Relaxed structures from a DFT study of the reaction O-SiH2(NEt2)* + H2O → O-SiH2(OH)* + HNEt2 (co-reactant's ligand exchange; following O-H* + SiH2(NEt2)2 → O-SiH2(NEt2)* + HNEt2; the grafted Si is bonded to one O of the surface) on amorphous SiO2 with 4.1 OH per nm²

They can include metastable forms and reference structures, such as a clean host or a free molecule. Learned potentials proposed many of the starting structures, and made any amorphous part.

A slab (C4H23NO60Si30), relaxed in r2SCAN+rVV10 with the first 34 atoms held:
118
Lattice="12.0481 0 0 -0.1842 12.0409 0 0 0 27.5" pbc="T T F"
H 6.495 8.504 6
H 1.397 2.37 6.221
H 5.891 4.253 6.189
H 11.44 11.547 6.235
O 0.269 11.591 6.618
O 0.771 2.226 6.933
O 8.161 3.645 7.092
H 10.633 4.226 7.212
Si 6.606 3.958 7.436
Si 6.571 8.685 7.449
Si 0.771 0.764 7.654
O 7.192 10.182 7.743
H 2.94 4.14 7.884
Si 9.444 3.98 8.027
O 5.941 2.668 8.148
O 7.549 7.546 8.092
O 5.076 8.57 8.086
O 2.237 0.405 8.21
O 6.488 5.182 8.481
O 9.145 0.083 8.704
O 11.695 0.874 8.784
O 9.067 5.368 8.81
O 3.884 10.753 8.875
O 9.703 2.679 8.951
Si 7.654 6.183 8.968
Si 7.948 10.878 9
Si 3.326 0.06 9.347
Si 10.2 1.178 9.301
Si 4.285 9.267 9.312
O 8.806 9.659 9.647
O 2.968 8.441 9.835
O 6.863 11.426 10.101
O 5.329 9.28 10.562
O 2.308 11.819 10.685
Si 3.017 4.291 9.327
O 3.002 5.886 9.462
O 4.469 1.165 9.661
Si 5.366 2.514 9.668
O 4.388 3.749 9.988
O 1.812 3.564 10.135
O 7.319 6.415 10.536
Si 2.845 7.02 10.57
O 6.529 2.616 10.806
O 10.353 1.099 10.902
Si 9.189 9.473 11.22
O 1.397 6.79 11.269
O 11.734 3.284 11.541
O 10.668 10.002 11.533
O 4.13 7.026 11.573
Si 1.304 3.304 11.652
O 8.996 7.958 11.71
Si 7.102 11.495 11.706
O 9.039 3.188 11.762
Si 10.45 2.377 11.9
Si 4.961 8.396 11.909
O 7.968 0.863 12.044
Si 7.609 2.437 12.006
Si 7.655 7.076 11.967
Si 2.005 0.27 12.142
O 8.167 10.36 12.107
O 1.941 1.906 12.221
O 0.332 11.771 12.387
O 6.405 7.991 12.489
O 1.721 4.571 12.61
Si 1.181 6.113 12.734
O 5.855 11.336 12.723
Si 11.415 10.574 12.846
O 3.973 9.252 12.853
O 7.941 6.045 13.169
O 2.758 11.609 13.268
O 10.718 1.849 13.394
O 11.73 6.096 13.354
O 0.196 9.31 13.417
O 7.127 2.773 13.513
O 1.968 7.172 13.697
O 10.371 11.256 13.915
Si 3.365 10.263 13.96
Si 1.162 8.427 14.386
Si 5.944 11.292 14.376
Si 10.3 0.733 14.481
H 8.011 10.43 14.505
H 0.874 2.628 14.654
Si 8.264 6.457 14.726
O 9.734 7.169 14.73
O 8.756 1 14.846
O 6.226 0.745 14.945
H 3.183 1.808 14.932
Si 7.369 1.884 14.878
Si 11.208 6.528 14.86
O 2.28 9.479 14.886
O 7.126 10.282 14.859
O 4.564 10.69 14.938
H 7.049 8.336 15.125
H 1.914 3.917 15.235
O 7.141 7.403 15.369
O 0.175 7.685 15.441
C 1.462 2.959 15.512
O 8.374 5.108 15.63
O 11.245 0.945 15.771
C 2.554 1.944 15.813
O 11.073 5.255 15.832
H 9.302 4.948 15.9
H 2.133 0.969 16.073
H 7.542 3.731 16.066
H 11.692 4.464 16.065
O 7.25 2.801 16.175
H 3.205 2.265 16.626
N 0.512 3.229 16.618
Si 11.471 1.919 17.063
H 1.714 4.757 17.375
H 10.178 2.504 17.478
C 1.176 3.888 17.769
H 0.012 1.104 18.152
H 1.924 3.222 18.214
H 11.471 4.986 18.42
C 0.19 4.334 18.836
H 11.747 3.488 19.323
H 0.723 4.881 19.613

A slab (C4H23NO60Si30), relaxed in r2SCAN+rVV10 with the first 34 atoms held:
118
Lattice="12.0481 0 0 -0.1842 12.0409 0 0 0 27.5" pbc="T T F"
H 6.495 8.504 6
H 1.397 2.37 6.221
H 5.891 4.253 6.189
H 11.44 11.547 6.235
O 0.269 11.591 6.618
O 0.771 2.226 6.933
O 8.161 3.645 7.092
H 10.633 4.226 7.212
Si 6.606 3.958 7.436
Si 6.571 8.685 7.449
Si 0.771 0.764 7.654
O 7.192 10.182 7.743
H 2.94 4.14 7.884
Si 9.444 3.98 8.027
O 5.941 2.668 8.148
O 7.549 7.546 8.092
O 5.076 8.57 8.086
O 2.237 0.405 8.21
O 6.488 5.182 8.481
O 9.145 0.083 8.704
O 11.695 0.874 8.784
O 9.067 5.368 8.81
O 3.884 10.753 8.875
O 9.703 2.679 8.951
Si 7.654 6.183 8.968
Si 7.948 10.878 9
Si 3.326 0.06 9.347
Si 10.2 1.178 9.301
Si 4.285 9.267 9.312
O 8.806 9.659 9.647
O 2.968 8.441 9.835
O 6.863 11.426 10.101
O 5.329 9.28 10.562
O 2.308 11.819 10.685
Si 3.011 4.295 9.329
O 3.004 5.89 9.462
O 4.472 1.163 9.661
Si 5.363 2.516 9.668
O 4.382 3.748 9.989
O 1.802 3.583 10.145
O 7.313 6.424 10.531
Si 2.845 7.021 10.574
O 6.524 2.62 10.817
O 10.337 1.089 10.904
Si 9.203 9.466 11.212
O 1.401 6.797 11.277
O 10.687 9.993 11.49
O 11.729 3.264 11.551
O 4.135 7.025 11.573
Si 1.297 3.313 11.664
O 8.999 7.956 11.712
Si 7.107 11.479 11.703
O 9.041 3.172 11.779
Si 10.453 2.353 11.922
Si 4.961 8.396 11.909
Si 7.609 2.434 12.009
Si 7.655 7.076 11.965
Si 2.007 0.282 12.14
O 7.941 0.856 12.073
O 8.185 10.359 12.102
O 1.955 1.917 12.211
O 0.328 11.795 12.374
O 6.407 7.994 12.494
O 1.693 4.583 12.623
Si 1.166 6.13 12.746
O 5.861 11.287 12.717
O 3.965 9.252 12.847
Si 11.423 10.577 12.805
O 7.937 6.021 13.143
O 11.71 6.155 13.347
O 2.765 11.62 13.265
O 10.716 1.822 13.414
O 0.238 9.329 13.354
O 7.14 2.766 13.534
O 1.964 7.181 13.711
O 10.341 11.222 13.853
Si 3.36 10.267 13.953
Si 1.161 8.453 14.368
H 8.003 10.303 14.424
Si 5.959 11.225 14.362
Si 10.336 0.683 14.495
H 2.392 2.845 14.571
Si 8.269 6.378 14.713
O 9.698 7.163 14.728
Si 7.393 1.814 14.835
O 6.251 0.686 14.932
O 8.788 0.988 14.886
Si 11.199 6.586 14.863
O 2.276 9.5 14.886
O 7.141 10.226 14.853
O 4.571 10.662 14.936
H 0.905 3.492 15.248
H 7.008 8.197 15.183
O 7.112 7.26 15.398
O 0.139 7.771 15.418
H 3.489 1.13 15.511
C 1.9 3.118 15.511
H 2.677 5.132 15.546
O 8.545 5.028 15.553
O 11.262 0.775 15.783
H 7.877 4.365 15.796
O 11.286 5.328 15.868
H 10.425 4.907 16.019
O 7.216 2.821 16.104
C 2.675 4.244 16.183
N 1.735 1.909 16.319
C 2.893 1.022 16.423
H 3.716 3.968 16.358
H 2.365 12.023 16.442
Si 0.204 1.481 16.903
H 7.14 2.44 16.982
H 2.217 4.509 17.137
H 11.533 2.69 17.364
C 3.776 1.258 17.644
H 4.19 2.266 17.649
H 4.6 0.539 17.65
H 0.381 0.469 17.966
H 3.201 1.127 18.563

A slab (C4H23NO60Si30), relaxed in r2SCAN+rVV10 with the first 34 atoms held:
118
Lattice="12.0481 0 0 -0.1842 12.0409 0 0 0 27.5" pbc="T T F"
H 6.495 8.504 6
H 1.397 2.37 6.221
H 5.891 4.253 6.189
H 11.44 11.547 6.236
O 0.269 11.59 6.618
O 0.771 2.226 6.933
O 8.161 3.645 7.092
H 10.634 4.226 7.212
Si 6.606 3.958 7.436
Si 6.571 8.685 7.449
Si 0.771 0.764 7.654
O 7.192 10.182 7.744
H 2.94 4.14 7.884
Si 9.444 3.98 8.027
O 5.941 2.668 8.148
O 7.549 7.546 8.092
O 5.076 8.57 8.086
O 2.237 0.405 8.21
O 6.488 5.182 8.481
O 9.145 0.083 8.704
O 11.695 0.874 8.784
O 9.067 5.368 8.81
O 3.884 10.753 8.875
O 9.703 2.679 8.951
Si 7.654 6.183 8.968
Si 7.948 10.878 9
Si 3.326 0.06 9.346
Si 10.2 1.178 9.301
Si 4.285 9.267 9.312
O 8.806 9.659 9.647
O 2.968 8.441 9.835
O 6.863 11.426 10.101
O 5.329 9.28 10.562
O 2.308 11.819 10.685
Si 3.016 4.295 9.329
O 3.011 5.89 9.457
O 4.471 1.164 9.66
Si 5.364 2.515 9.668
O 4.387 3.749 9.99
O 1.811 3.584 10.15
O 7.315 6.423 10.531
Si 2.848 7.019 10.57
O 6.526 2.61 10.813
O 10.337 1.088 10.903
Si 9.2 9.466 11.214
O 1.403 6.787 11.27
O 11.728 3.268 11.53
O 10.681 9.998 11.504
O 4.137 7.027 11.568
Si 1.294 3.31 11.663
O 9 7.955 11.712
Si 7.104 11.479 11.703
O 9.039 3.173 11.764
Si 10.452 2.361 11.909
Si 4.963 8.396 11.91
Si 7.61 2.43 12.005
Si 7.658 7.073 11.965
Si 2.005 0.28 12.141
O 7.946 0.852 12.076
O 8.179 10.355 12.103
O 1.95 1.916 12.218
O 0.325 11.792 12.376
O 6.408 7.987 12.497
O 1.679 4.577 12.631
Si 1.16 6.129 12.74
O 5.854 11.285 12.709
Si 11.415 10.583 12.82
O 3.971 9.248 12.856
O 7.948 6.016 13.141
O 11.703 6.159 13.337
O 2.759 11.617 13.268
O 10.722 1.839 13.403
O 0.219 9.334 13.382
O 7.142 2.773 13.522
H 3.972 4.685 13.693
O 1.956 7.182 13.704
O 10.335 11.242 13.866
Si 3.36 10.267 13.958
H 5.663 4.863 14.157
H 4.578 6.261 14.189
H 3.798 2.54 14.444
C 4.647 5.19 14.384
Si 1.156 8.45 14.376
H 7.994 10.293 14.416
Si 5.957 11.231 14.356
Si 10.332 0.707 14.487
Si 8.278 6.347 14.716
O 9.701 7.138 14.748
O 7.132 10.22 14.845
O 6.268 0.694 14.903
O 8.807 1.062 14.91
Si 7.39 1.847 14.851
Si 11.205 6.565 14.863
O 2.28 9.489 14.886
O 4.567 10.68 14.937
H 1.511 2.026 15.211
H 7.015 8.156 15.215
H 1.772 3.764 15.295
O 7.118 7.216 15.418
O 0.145 7.747 15.425
C 3.569 2.546 15.519
O 8.559 4.982 15.531
C 2.084 2.807 15.715
O 11.322 0.743 15.76
H 7.909 4.295 15.765
C 4.289 4.909 15.836
O 11.294 5.286 15.844
H 3.814 1.546 15.885
H 10.42 4.891 15.996
H 3.265 5.243 16.039
O 7.173 2.796 16.142
H 11.44 1.565 16.242
N 4.428 3.501 16.224
H 4.938 5.502 16.487
H 1.829 2.803 16.777
Si 5.787 2.997 17.093
H 5.522 1.685 17.716
H 6.196 4.056 18.035

A slab (C4H23NO60Si30), relaxed in r2SCAN+rVV10 with the first 34 atoms held:
118
Lattice="12.0481 0 0 -0.1842 12.0409 0 0 0 27.5" pbc="T T F"
H 6.495 8.504 6
H 1.397 2.37 6.221
H 5.891 4.253 6.189
H 11.44 11.547 6.235
O 0.269 11.591 6.618
O 0.771 2.226 6.933
O 8.161 3.645 7.092
H 10.633 4.226 7.212
Si 6.606 3.958 7.436
Si 6.571 8.685 7.449
Si 0.771 0.764 7.654
O 7.192 10.182 7.743
H 2.94 4.14 7.884
Si 9.444 3.98 8.027
O 5.941 2.668 8.148
O 7.549 7.546 8.092
O 5.076 8.57 8.086
O 2.237 0.405 8.21
O 6.488 5.182 8.481
O 9.145 0.083 8.704
O 11.695 0.874 8.784
O 9.067 5.368 8.81
O 3.884 10.753 8.875
O 9.703 2.679 8.951
Si 7.654 6.183 8.968
Si 7.948 10.878 9
Si 3.326 0.06 9.347
Si 10.2 1.178 9.301
Si 4.285 9.267 9.312
O 8.806 9.659 9.647
O 2.968 8.441 9.835
O 6.863 11.426 10.101
O 5.329 9.28 10.562
O 2.308 11.819 10.685
Si 3.018 4.292 9.326
O 3.009 5.887 9.457
O 4.469 1.165 9.66
Si 5.365 2.514 9.668
O 4.387 3.748 9.989
O 1.81 3.572 10.137
O 7.319 6.417 10.535
Si 2.849 7.018 10.567
O 6.529 2.616 10.805
O 10.35 1.099 10.902
Si 9.189 9.474 11.221
O 1.4 6.787 11.262
O 11.732 3.282 11.539
O 10.666 10.007 11.534
O 4.132 7.025 11.572
Si 1.301 3.306 11.653
O 8.996 7.959 11.712
Si 7.1 11.494 11.706
O 9.036 3.187 11.764
Si 10.448 2.377 11.901
Si 4.961 8.396 11.909
O 7.963 0.863 12.046
Si 7.606 2.437 12.007
Si 7.655 7.076 11.967
Si 2.004 0.271 12.141
O 8.166 10.36 12.107
O 1.944 1.908 12.216
O 0.33 11.777 12.387
O 6.405 7.991 12.491
O 1.713 4.571 12.614
Si 1.177 6.116 12.728
O 5.853 11.33 12.722
Si 11.412 10.581 12.847
O 3.969 9.251 12.851
O 7.942 6.041 13.165
O 11.722 6.109 13.336
O 2.755 11.609 13.269
O 10.716 1.852 13.396
O 0.193 9.316 13.416
O 7.118 2.774 13.511
O 1.963 7.173 13.694
O 10.369 11.262 13.917
Si 3.361 10.261 13.96
Si 1.157 8.429 14.382
Si 5.941 11.285 14.375
Si 10.292 0.739 14.484
H 8.008 10.423 14.506
H 1.045 2.397 14.664
Si 8.263 6.44 14.726
O 9.729 7.158 14.738
O 8.746 1.004 14.842
Si 11.206 6.524 14.849
O 6.218 0.74 14.939
Si 7.358 1.883 14.876
O 2.277 9.477 14.885
O 7.123 10.276 14.861
O 4.561 10.684 14.938
H 3.347 1.607 15.123
H 2.077 3.733 15.11
H 7.042 8.31 15.134
O 7.135 7.376 15.374
O 0.168 7.686 15.434
C 1.61 2.823 15.495
O 8.382 5.084 15.619
O 11.224 0.953 15.782
O 11.097 5.236 15.807
H 9.309 4.92 15.887
C 2.68 1.844 15.954
H 11.757 4.469 15.977
H 7.533 3.721 16.075
O 7.228 2.795 16.176
H 2.242 0.906 16.307
N 0.621 3.211 16.527
H 3.297 2.254 16.755
H 1.507 5.815 16.823
H 2.967 4.81 16.858
Si 11.526 1.972 17.023
H 10.292 2.672 17.447
C 2.063 5.078 17.404
C 1.213 3.861 17.727
H 0.029 1.168 18.138
H 1.805 3.141 18.304
H 2.374 5.556 18.334
H 0.375 4.165 18.365

A slab (C4H25NO61Si30), relaxed in r2SCAN+rVV10 with the first 34 atoms held:
121
Lattice="12.0481 0 0 -0.1842 12.0409 0 0 0 27.5" pbc="T T F"
H 6.495 8.504 6
H 1.397 2.37 6.221
H 5.891 4.253 6.189
H 11.44 11.547 6.235
O 0.269 11.591 6.618
O 0.771 2.226 6.933
O 8.161 3.645 7.092
H 10.633 4.226 7.212
Si 6.606 3.958 7.436
Si 6.571 8.685 7.449
Si 0.771 0.764 7.654
O 7.192 10.182 7.743
H 2.94 4.14 7.884
Si 9.444 3.98 8.027
O 5.941 2.668 8.148
O 7.549 7.546 8.092
O 5.076 8.57 8.086
O 2.237 0.405 8.21
O 6.488 5.182 8.481
O 9.145 0.083 8.704
O 11.695 0.874 8.784
O 9.067 5.368 8.81
O 3.884 10.753 8.875
O 9.703 2.679 8.951
Si 7.654 6.183 8.968
Si 7.948 10.878 9
Si 3.326 0.06 9.347
Si 10.2 1.178 9.301
Si 4.285 9.267 9.312
O 8.806 9.659 9.647
O 2.968 8.441 9.835
O 6.863 11.426 10.101
O 5.329 9.28 10.562
O 2.308 11.819 10.685
Si 3.012 4.292 9.328
O 2.998 5.887 9.457
O 4.469 1.166 9.661
Si 5.365 2.517 9.669
O 4.383 3.75 9.987
O 1.807 3.577 10.149
O 7.339 6.415 10.543
Si 2.847 7.019 10.567
O 6.526 2.628 10.81
O 10.348 1.091 10.902
Si 9.197 9.476 11.217
O 1.399 6.794 11.27
O 10.682 10.005 11.502
O 11.732 3.265 11.554
O 4.133 7.02 11.568
Si 1.299 3.304 11.664
O 9.007 7.965 11.726
Si 7.105 11.49 11.703
O 9.042 3.181 11.765
Si 10.447 2.359 11.915
Si 4.961 8.392 11.904
O 7.955 0.864 12.039
Si 7.609 2.439 12.006
Si 7.664 7.081 11.978
Si 2.013 0.278 12.143
O 8.18 10.367 12.102
O 1.956 1.914 12.227
O 0.337 11.787 12.38
O 6.407 7.996 12.479
O 1.692 4.574 12.63
Si 1.168 6.122 12.732
O 5.853 11.318 12.714
O 3.958 9.243 12.839
Si 11.427 10.575 12.816
O 7.946 6.068 13.198
O 11.705 6.133 13.338
O 2.769 11.613 13.267
O 10.706 1.828 13.408
O 0.23 9.314 13.36
O 7.141 2.767 13.521
O 1.956 7.163 13.713
Si 3.369 10.259 13.949
O 10.379 11.224 13.894
Si 1.161 8.443 14.368
Si 5.944 11.29 14.363
Si 10.306 0.697 14.489
H 8.053 10.587 14.607
O 8.737 0.911 14.808
Si 8.179 6.485 14.772
O 6.197 0.749 14.921
Si 7.388 1.842 14.861
Si 11.234 6.529 14.868
O 9.719 7.02 14.898
O 2.28 9.487 14.881
O 7.159 10.331 14.864
O 4.58 10.656 14.926
H 1.219 3.169 15.027
H 7.164 8.532 15.059
H 2.95 3.009 15.245
O 7.157 7.593 15.304
O 0.142 7.745 15.418
H 3.097 0.81 15.697
C 2.046 3.412 15.704
H 0.139 4.689 15.714
O 8.008 5.167 15.68
O 11.194 0.916 15.792
H 2.187 4.498 15.752
O 11.387 5.215 15.828
H 7.403 3.711 15.97
O 7.342 2.748 16.174
H 8.55 5.083 16.515
C 2.767 0.574 16.716
H 2.265 11.569 16.702
N 1.6 1.381 17.082
C 1.8 2.825 17.092
Si 0.033 0.737 17.168
H 10.302 4.579 17.247
H 4.715 0.006 17.418
H -0.038 11.33 17.448
H 0.912 3.285 17.541
H 4.395 1.718 17.612
C 3.94 0.728 17.673
H 9.228 3.577 17.727
O 9.464 4.512 17.734
H 2.635 3.082 17.751
H 11.319 1.488 18.193
H 3.622 0.552 18.702

A slab (H14O61Si30), relaxed in r2SCAN+rVV10 with the first 34 atoms held:
105
Lattice="12.0481 0 0 -0.1842 12.0409 0 0 0 27.5" pbc="T T F"
H 6.495 8.504 6
H 1.397 2.37 6.221
H 5.891 4.253 6.189
H 11.44 11.547 6.235
O 0.269 11.591 6.618
O 0.771 2.226 6.933
O 8.161 3.645 7.092
H 10.633 4.226 7.212
Si 6.606 3.958 7.436
Si 6.571 8.685 7.449
Si 0.771 0.764 7.654
O 7.192 10.182 7.743
H 2.94 4.14 7.884
Si 9.444 3.98 8.027
O 5.941 2.668 8.148
O 7.549 7.546 8.092
O 5.076 8.57 8.086
O 2.237 0.405 8.21
O 6.488 5.182 8.481
O 9.145 0.083 8.704
O 11.695 0.874 8.784
O 9.067 5.368 8.81
O 3.884 10.753 8.875
O 9.703 2.679 8.951
Si 7.654 6.183 8.968
Si 7.948 10.878 9
Si 3.326 0.06 9.347
Si 10.2 1.178 9.301
Si 4.285 9.267 9.312
O 8.806 9.659 9.647
O 2.968 8.441 9.835
O 6.863 11.426 10.101
O 5.329 9.28 10.562
O 2.308 11.819 10.685
Si 3.032 4.305 9.327
O 3.042 5.901 9.443
O 4.467 1.167 9.661
Si 5.37 2.512 9.671
O 4.394 3.748 9.989
O 1.824 3.617 10.167
O 7.324 6.418 10.536
Si 2.864 7.016 10.568
O 6.526 2.612 10.815
O 10.352 1.094 10.899
Si 9.197 9.474 11.216
O 1.425 6.738 11.27
O 11.727 3.284 11.519
O 10.68 10.007 11.509
O 4.142 7.029 11.578
Si 1.291 3.313 11.661
O 9.008 7.958 11.707
Si 7.11 11.492 11.707
O 9.036 3.189 11.751
Si 10.445 2.377 11.891
Si 4.969 8.402 11.913
O 7.975 0.861 12.041
Si 7.612 2.434 12.013
Si 7.664 7.081 11.966
Si 2.012 0.277 12.142
O 8.178 10.36 12.103
O 1.935 1.918 12.232
O 0.335 11.788 12.383
O 6.416 7.999 12.486
O 1.667 4.545 12.692
O 5.867 11.33 12.728
Si 1.174 6.117 12.752
Si 11.424 10.579 12.823
O 3.976 9.258 12.852
O 7.951 6.051 13.17
O 11.71 6.145 13.343
O 2.772 11.623 13.263
O 10.723 1.848 13.379
O 0.228 9.32 13.37
O 7.154 2.764 13.526
O 1.965 7.178 13.705
O 10.377 11.244 13.895
Si 3.378 10.276 13.959
Si 1.17 8.453 14.373
Si 5.963 11.286 14.382
Si 10.325 0.726 14.47
H 8.033 10.435 14.551
H 1.266 3.302 14.679
Si 8.248 6.466 14.732
Si 11.192 6.595 14.846
O 9.708 7.204 14.751
O 6.258 0.736 14.95
O 8.786 0.977 14.851
Si 7.405 1.87 14.891
O 2.286 9.499 14.88
O 7.136 10.264 14.862
O 4.578 10.691 14.937
H 7.038 8.341 15.143
O 7.109 7.399 15.359
O 0.153 7.75 15.422
O 0.753 3.196 15.487
O 8.372 5.116 15.629
H 1.781 0.879 15.651
O 11.292 0.951 15.74
H 11.761 4.571 15.74
O 11.114 5.303 15.818
H 9.29 4.953 15.917
H 7.554 3.721 16.082
Si 0.643 1.681 16.153
O 7.299 2.783 16.19
H 0.632 1.863 17.61

A slab (H14O61Si30), relaxed in r2SCAN+rVV10 with the first 34 atoms held:
105
Lattice="12.0481 0 0 -0.1842 12.0409 0 0 0 27.5" pbc="T T F"
H 6.495 8.504 6
H 1.397 2.37 6.221
H 5.891 4.253 6.189
H 11.44 11.547 6.235
O 0.269 11.591 6.618
O 0.771 2.226 6.933
O 8.161 3.645 7.092
H 10.633 4.226 7.212
Si 6.606 3.958 7.436
Si 6.571 8.685 7.449
Si 0.771 0.764 7.654
O 7.192 10.182 7.743
H 2.94 4.14 7.884
Si 9.444 3.98 8.027
O 5.941 2.668 8.148
O 7.549 7.546 8.092
O 5.076 8.57 8.086
O 2.237 0.405 8.21
O 6.488 5.182 8.481
O 9.145 0.083 8.704
O 11.695 0.874 8.784
O 9.067 5.368 8.81
O 3.884 10.753 8.875
O 9.703 2.679 8.951
Si 7.654 6.183 8.968
Si 7.948 10.878 9
Si 3.326 0.06 9.347
Si 10.2 1.178 9.301
Si 4.285 9.267 9.312
O 8.806 9.659 9.647
O 2.968 8.441 9.835
O 6.863 11.426 10.101
O 5.329 9.28 10.562
O 2.308 11.819 10.685
Si 3.011 4.297 9.331
O 2.999 5.891 9.472
O 4.471 1.167 9.663
Si 5.363 2.519 9.667
O 4.385 3.753 9.985
O 1.811 3.575 10.149
O 7.338 6.414 10.543
Si 2.838 7.024 10.583
O 6.531 2.641 10.805
O 10.357 1.091 10.9
Si 9.194 9.479 11.216
O 1.4 6.791 11.296
O 10.688 9.99 11.472
O 11.747 3.265 11.561
O 4.125 7.037 11.585
O 9.066 3.192 11.748
Si 1.316 3.307 11.671
O 9.004 7.969 11.733
Si 7.109 11.502 11.706
Si 10.466 2.358 11.908
Si 4.958 8.405 11.913
O 7.976 0.876 12.013
Si 7.633 2.449 11.978
Si 7.659 7.089 11.972
Si 2.009 0.284 12.137
O 8.177 10.371 12.102
O 1.968 1.915 12.223
O 0.324 11.8 12.338
O 6.406 8 12.481
O 1.716 4.568 12.633
O 5.864 11.384 12.739
Si 1.169 6.105 12.76
Si 11.463 10.552 12.769
O 3.99 9.27 12.868
O 7.936 6.079 13.201
O 0.298 9.311 13.29
O 2.739 11.611 13.271
O 10.705 1.811 13.403
O 11.705 6.112 13.355
O 7.197 2.776 13.509
O 1.959 7.148 13.739
O 10.418 11.175 13.862
Si 3.354 10.274 13.968
Si 10.342 0.636 14.444
Si 1.155 8.436 14.362
Si 5.918 11.367 14.39
O 8.76 0.819 14.765
Si 7.48 1.842 14.825
Si 8.145 6.521 14.763
H 8.014 10.782 14.809
Si 11.3 6.431 14.931
O 2.278 9.477 14.889
O 7.131 10.406 14.904
O 4.549 10.742 14.939
O 6.23 0.827 14.966
O 9.722 6.724 14.994
H 7.276 8.694 15.015
O 7.274 7.756 15.274
O 0.076 7.786 15.378
O 7.569 5.318 15.733
O 11.215 0.791 15.782
H 7.582 3.763 15.939
O 11.752 5.24 15.896
O 7.693 2.79 16.107
H 11.146 4.535 16.195
H 6.926 5.68 16.351
H 9.37 2.979 16.702
O 10.333 3.113 16.817
Si 11.275 1.794 17.078
H 0.602 2.294 17.234
H 10.801 1.029 18.25

A slab (H14O61Si30), relaxed in r2SCAN+rVV10 with the first 34 atoms held:
105
Lattice="12.0481 0 0 -0.1842 12.0409 0 0 0 27.5" pbc="T T F"
H 6.495 8.504 6
H 1.397 2.37 6.221
H 5.891 4.253 6.189
H 11.44 11.547 6.235
O 0.269 11.591 6.618
O 0.771 2.226 6.933
O 8.161 3.645 7.092
H 10.633 4.226 7.212
Si 6.606 3.958 7.436
Si 6.571 8.685 7.449
Si 0.771 0.764 7.654
O 7.192 10.182 7.743
H 2.94 4.14 7.884
Si 9.444 3.98 8.027
O 5.941 2.668 8.148
O 7.549 7.546 8.092
O 5.076 8.57 8.086
O 2.237 0.405 8.21
O 6.488 5.182 8.481
O 9.145 0.083 8.704
O 11.695 0.874 8.784
O 9.067 5.368 8.81
O 3.884 10.753 8.875
O 9.703 2.679 8.951
Si 7.654 6.183 8.968
Si 7.948 10.878 9
Si 3.326 0.06 9.347
Si 10.2 1.178 9.301
Si 4.285 9.267 9.312
O 8.806 9.659 9.647
O 2.968 8.441 9.835
O 6.863 11.426 10.101
O 5.329 9.28 10.562
O 2.308 11.819 10.685
Si 3.011 4.296 9.33
O 2.998 5.891 9.472
O 4.471 1.167 9.663
Si 5.363 2.519 9.667
O 4.385 3.754 9.985
O 1.811 3.574 10.148
O 7.34 6.415 10.543
Si 2.838 7.024 10.583
O 6.531 2.64 10.805
O 10.355 1.09 10.9
Si 9.194 9.48 11.216
O 1.399 6.792 11.295
O 10.688 9.992 11.472
O 11.747 3.263 11.559
O 4.125 7.037 11.585
O 9.065 3.192 11.746
Si 1.316 3.306 11.67
O 9.005 7.971 11.734
Si 7.109 11.501 11.707
Si 10.465 2.358 11.907
Si 4.958 8.405 11.913
O 7.975 0.876 12.014
Si 7.633 2.449 11.978
Si 7.661 7.09 11.972
Si 2.009 0.284 12.137
O 8.177 10.372 12.101
O 1.969 1.915 12.223
O 0.324 11.802 12.337
O 6.406 7.999 12.481
O 1.716 4.568 12.631
O 5.864 11.382 12.739
Si 1.167 6.104 12.758
Si 11.463 10.554 12.769
O 3.99 9.268 12.87
O 7.941 6.08 13.2
O 0.297 9.312 13.289
O 2.738 11.609 13.271
O 10.702 1.812 13.403
O 11.703 6.109 13.353
O 7.199 2.777 13.509
O 1.956 7.146 13.739
O 10.42 11.177 13.864
Si 3.352 10.273 13.968
Si 10.343 0.637 14.445
Si 1.152 8.435 14.361
Si 5.916 11.369 14.391
O 8.761 0.818 14.77
Si 7.481 1.843 14.825
Si 8.144 6.515 14.764
H 8.008 10.806 14.843
Si 11.305 6.42 14.933
O 2.277 9.474 14.889
O 7.131 10.411 14.908
O 4.547 10.743 14.939
O 6.23 0.829 14.964
O 9.723 6.689 15.011
H 7.291 8.699 15.005
O 7.287 7.762 15.269
O 0.071 7.782 15.375
O 7.542 5.32 15.728
O 11.218 0.797 15.781
H 7.573 3.766 15.941
O 11.777 5.23 15.891
O 7.697 2.793 16.106
H 11.172 4.527 16.198
H 6.893 5.684 16.338
H 9.373 2.994 16.704
O 10.337 3.114 16.828
Si 11.245 1.774 17.099
H 0.574 2.243 17.317
H 10.71 0.998 18.236
